Relaxed point defects in ZnInAsSe (Pmn21)

Each is one defect in a periodic cell, named by the atoms that it adds and removes. Nearby atoms may have rearranged, and its site needn't be the most stable one. Unless it was free, the lattice is the bulk crystal's, which may come from another functional.

Se in place of one As atom (As23In24Se25Zn24, charge +1), relaxed in r2SCAN:
96
Lattice="0 8.3463 -11.7301 0 -8.3463 -11.7301 -12.5634 8.3463 0" pbc="T T T"
Se -2.082 0.951 -22.073
In -6.284 3.16 -20.569
In -2.188 3.172 -20.626
Zn -10.46 7.339 -20.538
Se -0.001 -0.91 -19.157
Se -8.373 7.42 -19.149
As -8.368 2.993 -19.025
As -4.189 2.997 -19.008
Se -0.002 3.041 -19.028
In -0.001 -3.141 -17.626
Zn -4.195 1.011 -17.61
Zn -0.002 0.966 -17.569
In -8.377 5.206 -17.631
In -4.213 5.227 -17.638
Zn -8.373 9.357 -17.611
Se -6.28 0.948 -16.216
Se -2.091 0.961 -16.225
Se -10.475 9.307 -16.224
Se -6.287 9.295 -16.216
As -2.095 -2.97 -16.1
As -10.47 5.376 -16.1
As -6.289 5.371 -16.089
As -2.127 5.359 -16.087
Zn -6.28 -1.002 -14.677
Zn -2.09 -1.005 -14.682
In -10.469 3.164 -14.705
In -6.286 3.159 -14.693
In -2.097 3.156 -14.673
Zn -10.474 7.341 -14.682
Zn -6.284 7.344 -14.677
Zn -2.094 7.35 -14.679
In -10.469 11.501 -14.674
Se -8.38 -0.931 -13.286
Se -4.182 -0.924 -13.287
Se 0 -0.921 -13.288
Se -8.382 7.422 -13.286
Se -4.184 7.415 -13.285
As -0.001 -5.354 -13.174
As -8.385 2.996 -13.161
As -4.196 2.994 -13.156
As -0.001 2.996 -13.152
As -8.37 11.34 -13.156
Zn -0.001 -7.322 -11.762
In -4.19 -3.136 -11.771
In -0.001 -3.144 -11.797
Zn -8.377 1.019 -11.751
In -8.374 5.21 -11.772
In -4.194 5.206 -11.759
In -0.001 5.21 -11.755
Zn -4.19 9.366 -11.751
In -8.371 13.552 -11.76
Zn -4.189 1.019 -11.743
Zn -0.001 1.018 -11.741
Zn -8.377 9.365 -11.743
Se -6.289 0.947 -10.354
Se -6.278 9.293 -10.354
Se -2.095 0.947 -10.349
Se -10.484 0.95 -10.343
Se -10.471 9.293 -10.349
As -6.274 -2.972 -10.228
As -2.077 -2.957 -10.238
As -10.488 5.389 -10.238
As -6.291 5.374 -10.227
As -2.098 5.375 -10.228
As -10.467 13.722 -10.228
In -10.378 3.172 -8.896
Zn -6.284 -1.001 -8.816
Zn -2.107 -0.996 -8.81
In -6.282 3.159 -8.838
In -2.102 3.163 -8.829
Zn -10.457 7.35 -8.81
Zn -6.28 7.345 -8.816
Zn -2.105 7.34 -8.809
In -10.464 11.51 -8.829
Se -4.192 -0.923 -7.423
Se -0.001 -0.924 -7.431
Se -8.372 7.423 -7.424
Se -4.191 7.42 -7.419
As -8.377 2.998 -7.278
As -4.198 2.993 -7.294
As -0.001 2.999 -7.303
Zn -4.193 1.019 -5.879
Zn -0.002 1.031 -5.877
In -8.351 5.227 -5.907
In -4.188 5.206 -5.901
Zn -8.374 9.366 -5.88
In -0.001 -3.022 -5.811
Se -2.097 0.948 -4.491
Se -10.47 9.294 -4.492
As -10.438 5.358 -4.357
As -6.275 5.37 -4.358
In -6.28 3.159 -2.963
In -2.097 3.165 -2.974
Zn -10.47 7.349 -2.949
Se 0 -0.931 -1.557
As -4.182 2.996 -1.431

One interstitial Zn atom (As24In24Se24Zn25, charge +2), loosely relaxed in r2SCAN:
97
Lattice="0 8.3463 -11.7301 0 -8.3463 -11.7301 -12.5634 8.3463 0" pbc="T T T"
Se -2.094 0.909 -22.112
In -2.094 3.154 -20.716
In -6.359 3.151 -20.637
Zn -10.458 7.331 -20.547
Se -12.56 7.401 -19.169
Se -8.375 7.412 -19.158
As -8.37 2.981 -19.02
As -4.169 3.013 -19.04
As -0.018 3.013 -19.042
In -4.297 5.302 -17.657
Zn -4.283 0.96 -17.639
Zn -2.092 3.134 -17.579
In -12.553 5.191 -17.637
In -8.397 5.207 -17.646
Zn -12.466 9.306 -17.641
Zn -8.362 9.348 -17.616
Se -6.302 0.935 -16.218
Se -2.093 0.938 -16.228
As -2.092 5.289 -16.151
Se -10.449 9.282 -16.217
Se -6.282 9.281 -16.225
As -2.093 -2.998 -16.121
As -10.473 5.362 -16.099
As -6.327 5.366 -16.077
Zn -6.288 -1.02 -14.683
In -10.469 3.148 -14.712
In -6.304 3.143 -14.706
Zn -10.461 7.327 -14.682
Zn -6.294 7.348 -14.678
Zn -2.093 7.354 -14.658
In -10.447 11.49 -14.705
Zn -2.093 -1.108 -14.621
In -2.094 3.147 -14.513
Se -8.372 -0.936 -13.286
Se -4.193 -0.93 -13.293
Se -12.557 7.416 -13.293
Se -8.378 7.41 -13.285
Se -4.187 7.39 -13.304
As -0.002 -5.375 -13.187
As -8.387 2.983 -13.166
As -8.364 11.329 -13.166
As -4.247 2.986 -13.124
As -12.504 11.333 -13.124
Zn -0.002 -7.339 -11.771
In -4.189 -3.162 -11.807
In 0.001 -3.161 -11.807
Zn -8.377 1.011 -11.755
In -8.378 5.196 -11.777
Zn -8.376 9.358 -11.755
Zn -4.187 9.353 -11.771
In -8.373 13.542 -11.777
Zn -4.194 0.998 -11.727
In -4.2 5.208 -11.74
Zn -12.557 9.345 -11.727
In -12.551 13.555 -11.741
Se -10.484 0.928 -10.362
Se -6.293 0.938 -10.357
Se -2.094 0.942 -10.358
Se -10.459 9.285 -10.357
Se -6.268 9.274 -10.361
As -2.094 -2.946 -10.278
As -6.263 -2.971 -10.248
As -10.489 5.375 -10.249
As -6.3 5.362 -10.227
As -2.093 5.36 -10.229
As -10.451 13.709 -10.227
In -10.391 3.151 -8.907
Zn -6.303 -1.004 -8.827
Zn -2.094 -1.003 -8.828
In -6.285 3.147 -8.837
In -2.094 3.15 -8.83
Zn -10.447 7.343 -8.828
Zn -6.292 7.331 -8.817
Zn -2.094 7.328 -8.818
In -10.466 11.494 -8.837
Se -4.192 -0.9 -7.454
Se -12.558 7.446 -7.455
Se -8.376 7.412 -7.428
Se -4.19 7.401 -7.439
As -8.38 2.98 -7.289
As -4.191 2.987 -7.304
As -12.56 11.333 -7.304
Zn -4.199 1.028 -5.882
In -8.353 5.207 -5.917
In -4.197 5.192 -5.907
In -12.451 5.301 -5.928
Zn -8.39 9.349 -5.887
Zn -12.554 9.373 -5.882
Se -2.095 0.903 -4.507
Se -10.47 9.282 -4.495
As -6.277 5.361 -4.369
As -10.423 5.366 -4.347
In -6.282 3.147 -2.981
In -2.094 3.134 -2.986
Zn -10.456 7.349 -2.948
Se 0 -0.955 -1.574
As -4.186 2.971 -1.456

As in place of one Se atom (As25In24Se23Zn24, charge -1), relaxed in r2SCAN:
96
Lattice="0 8.3463 -11.7301 0 -8.3463 -11.7301 -12.5634 8.3463 0" pbc="T T T"
Se -2.096 0.948 -22.087
In -6.278 3.159 -20.557
In -2.074 3.174 -20.563
Zn -10.475 7.339 -20.554
Se 0.001 -0.925 -19.155
Se -8.385 7.411 -19.155
As -8.38 2.988 -19.035
As -4.179 3 -19.032
As 0 3.009 -19.005
In 0 -3.143 -17.647
Zn -4.182 1.021 -17.622
Zn -0.001 1.027 -17.624
In -8.38 5.197 -17.632
In -4.166 5.216 -17.627
Zn -8.382 9.367 -17.623
Se -6.276 0.944 -16.225
Se -2.093 0.946 -16.218
Se -10.471 9.293 -16.218
Se -6.289 9.29 -16.225
As -2.09 -2.98 -16.096
As -10.473 5.367 -16.096
As -6.279 5.367 -16.108
As -2.068 5.357 -16.103
Zn -6.282 -1.01 -14.687
Zn -2.094 -1.007 -14.683
In -10.469 3.154 -14.695
In -6.28 3.16 -14.707
In -2.091 3.167 -14.701
Zn -10.468 7.34 -14.683
Zn -6.28 7.336 -14.687
Zn -2.1 7.33 -14.691
In -10.474 11.514 -14.702
Se -8.37 -0.937 -13.282
Se -4.192 -0.936 -13.29
Se 0 -0.934 -13.289
Se -8.37 7.411 -13.29
Se -4.192 7.408 -13.282
As 0 -5.346 -13.157
As -8.369 2.989 -13.17
As -4.19 2.987 -13.171
As 0 2.983 -13.162
As -8.375 11.333 -13.172
Zn -0.001 -7.329 -11.753
In -4.188 -3.153 -11.766
Zn -8.376 1.018 -11.751
Zn -4.192 1.018 -11.752
In -8.375 5.194 -11.766
In -4.183 5.192 -11.764
In 0.001 5.198 -11.77
Zn -8.373 9.365 -11.753
Zn -4.188 9.364 -11.752
In -8.381 13.539 -11.765
In 0.001 -3.142 -11.742
Zn -0.001 1.013 -11.74
Se -10.469 0.947 -10.357
Se -6.287 0.943 -10.351
Se -2.111 0.94 -10.37
Se -10.454 9.286 -10.371
Se -6.278 9.289 -10.352
As -6.288 -2.98 -10.233
As -2.109 -2.962 -10.234
As -10.454 5.385 -10.232
As -6.276 5.366 -10.232
As -2.09 5.358 -10.227
As -10.472 13.704 -10.227
Zn -6.282 -1.01 -8.81
Zn -2.016 -1.002 -8.761
In -2.076 3.134 -8.834
In -10.491 3.174 -8.833
In -6.285 3.159 -8.826
Zn -10.548 7.346 -8.761
Zn -6.281 7.337 -8.81
Zn -2.088 7.339 -8.824
In -10.488 11.481 -8.834
Se -4.196 -0.933 -7.433
As 0 -0.887 -7.445
Se -8.367 7.414 -7.432
Se -4.177 7.412 -7.425
As -8.385 3 -7.302
As -4.183 2.988 -7.303
As 0 2.978 -7.273
In 0 -3.023 -5.995
Zn -4.184 1.009 -5.887
In -8.397 5.216 -5.897
In -4.183 5.197 -5.902
Zn -12.561 9.285 -5.9
Zn -8.379 9.356 -5.887
Se -2.106 0.953 -4.473
Se -10.457 9.299 -4.472
As -10.495 5.359 -4.373
As -6.284 5.367 -4.378
In -6.285 3.16 -2.977
In -2.094 3.153 -2.966
Zn -10.462 7.33 -2.959
Se 0 -0.934 -1.558
As -4.195 2.99 -1.44
